Relaxed point defects in CaPdF6 (R-3)

Each is one defect in a periodic cell, named by the atoms that it adds and removes. Nearby atoms may have rearranged, and its site needn't be the most stable one. Unless it was free, the lattice is the bulk crystal's, which may come from another functional.

La in place of one Ca atom (Ca7F48LaPd8, charge -1, atomic moments summing to 1.9 μB), relaxed in r2SCAN:
64
Lattice="-5.1823 -8.976 0 -10.3646 0 0 -5.1823 -2.992 -9.7774" pbc="T T T"
F -14.731 -10.303 -8.462
F -17.102 -9.021 -8.459
F -11.863 -9.03 -8.519
F -14.8 -7.609 -8.461
F -6.966 -5.758 -8.53
F -12.254 -3.164 -8.521
F -9.445 -10.321 -8.432
F -9.583 -7.576 -8.444
F -12.129 -5.858 -8.433
F -14.57 -4.619 -8.425
F -9.367 -4.511 -8.433
F -7.07 -3.021 -8.421
Pd -15.545 -8.976 -7.34
Pd -10.35 -8.935 -7.307
Pd -12.928 -4.517 -7.305
Pd -7.81 -4.498 -7.305
F -16.294 -10.341 -6.222
F -11.112 -10.327 -6.201
F -13.988 -8.937 -6.224
F -16.353 -7.646 -6.22
F -11.241 -7.586 -6.197
F -8.525 -5.953 -6.214
F -6.231 -4.464 -6.204
F -11.322 -4.393 -6.201
F -13.757 -3.164 -6.207
F -8.818 -8.89 -6.135
F -13.651 -5.865 -6.131
F -8.62 -3.192 -6.122
Ca -18.134 -10.472 -4.892
Ca -12.955 -10.47 -4.889
Ca -15.543 -5.984 -4.891
Ca -10.361 -5.979 -4.891
F -12.098 -8.777 -3.656
F -7.08 -6.098 -3.651
F -6.966 -8.794 -3.577
F -9.399 -7.572 -3.572
F -14.486 -7.506 -3.581
F -12.192 -6.015 -3.563
F -9.476 -4.375 -3.588
F -4.372 -4.323 -3.559
F -11.908 -3.074 -3.647
F -6.734 -3.031 -3.562
F -9.616 -1.633 -3.579
F -4.427 -1.628 -3.559
Pd -12.911 -7.472 -2.474
Pd -7.796 -7.448 -2.476
Pd -10.376 -3.028 -2.475
Pd -5.181 -2.991 -2.443
F -13.657 -8.948 -1.36
F -6.159 -7.345 -1.363
F -8.466 -8.803 -1.26
F -11.359 -7.456 -1.34
F -8.599 -6.113 -1.347
F -11.14 -4.39 -1.34
F -5.929 -4.357 -1.322
F -8.863 -2.932 -1.262
F -3.626 -2.945 -1.32
F -5.994 -1.662 -1.323
F -11.286 -1.642 -1.347
F -13.761 -6.211 -1.25
Ca -12.952 -4.488 -0.004
Ca -7.773 -4.484 -0.002
La -10.362 -0.001 -0.001
Ca -5.18 -0.001 0

La in place of one Ca atom (Ca7F48LaPd8, atomic moments summing to 1 μB), loosely relaxed in HSE06:
64
Lattice="-5.1823 -8.976 0 -10.3646 0 0 -5.1823 -2.992 -9.7774" pbc="T T T"
Ca -15.598 -11.957 -9.754
F -12.411 -3.229 -8.559
F -9.8 -10.393 -8.499
F -17.087 -9.008 -8.496
F -9.533 -7.719 -8.502
F -6.886 -5.755 -8.458
F -9.213 -4.48 -8.543
F -14.787 -10.307 -8.436
F -11.962 -8.798 -8.435
F -14.826 -7.618 -8.43
F -12.167 -5.847 -8.42
F -6.924 -3.113 -8.393
F -14.615 -4.697 -8.111
Pd -10.402 -8.964 -7.361
Pd -15.581 -8.976 -7.339
Pd -12.914 -4.546 -7.265
Pd -7.745 -4.475 -7.338
F -11.245 -4.407 -6.405
F -16.342 -10.329 -6.255
F -8.842 -9.132 -6.292
F -8.529 -5.847 -6.31
F -11.267 -10.215 -6.225
F -14.077 -8.943 -6.184
F -16.369 -7.643 -6.237
F -10.977 -7.56 -6.238
F -13.697 -3.23 -6.154
F -8.592 -3.18 -6.245
F -6.276 -4.473 -6.137
F -13.474 -5.863 -6.027
Ca -15.491 -6.011 -4.915
Ca -7.875 -1.505 -4.852
Ca -10.285 -5.811 -4.846
Ca -12.942 -1.548 -4.832
F -11.856 -3.206 -3.865
F -12.11 -8.731 -3.68
F -9.254 -7.43 -3.579
F -12.158 -6.06 -3.574
F -9.321 -4.314 -3.58
F -4.481 -4.326 -3.558
F -4.456 -1.666 -3.56
F -7 -8.831 -3.536
F -14.432 -7.462 -3.532
F -6.906 -6.198 -3.534
F -6.791 -2.956 -3.504
F -9.681 -1.549 -3.507
Pd -12.839 -7.442 -2.498
Pd -10.412 -2.982 -2.471
Pd -7.754 -7.486 -2.433
Pd -5.226 -2.989 -2.439
F -13.51 -8.844 -1.393
F -11.27 -7.449 -1.436
F -11.112 -4.377 -1.377
F -3.669 -3.015 -1.363
F -8.602 -8.773 -1.322
F -6.217 -7.585 -1.288
F -13.614 -6.187 -1.301
F -8.498 -6.138 -1.326
F -6.005 -4.309 -1.32
F -5.977 -1.657 -1.311
F -11.556 -1.618 -1.333
F -9.064 -2.571 -0.916
Ca -7.892 -4.368 -0.071
La -10.22 -0.346 -0.101
Ca -12.897 -4.436 -0.032
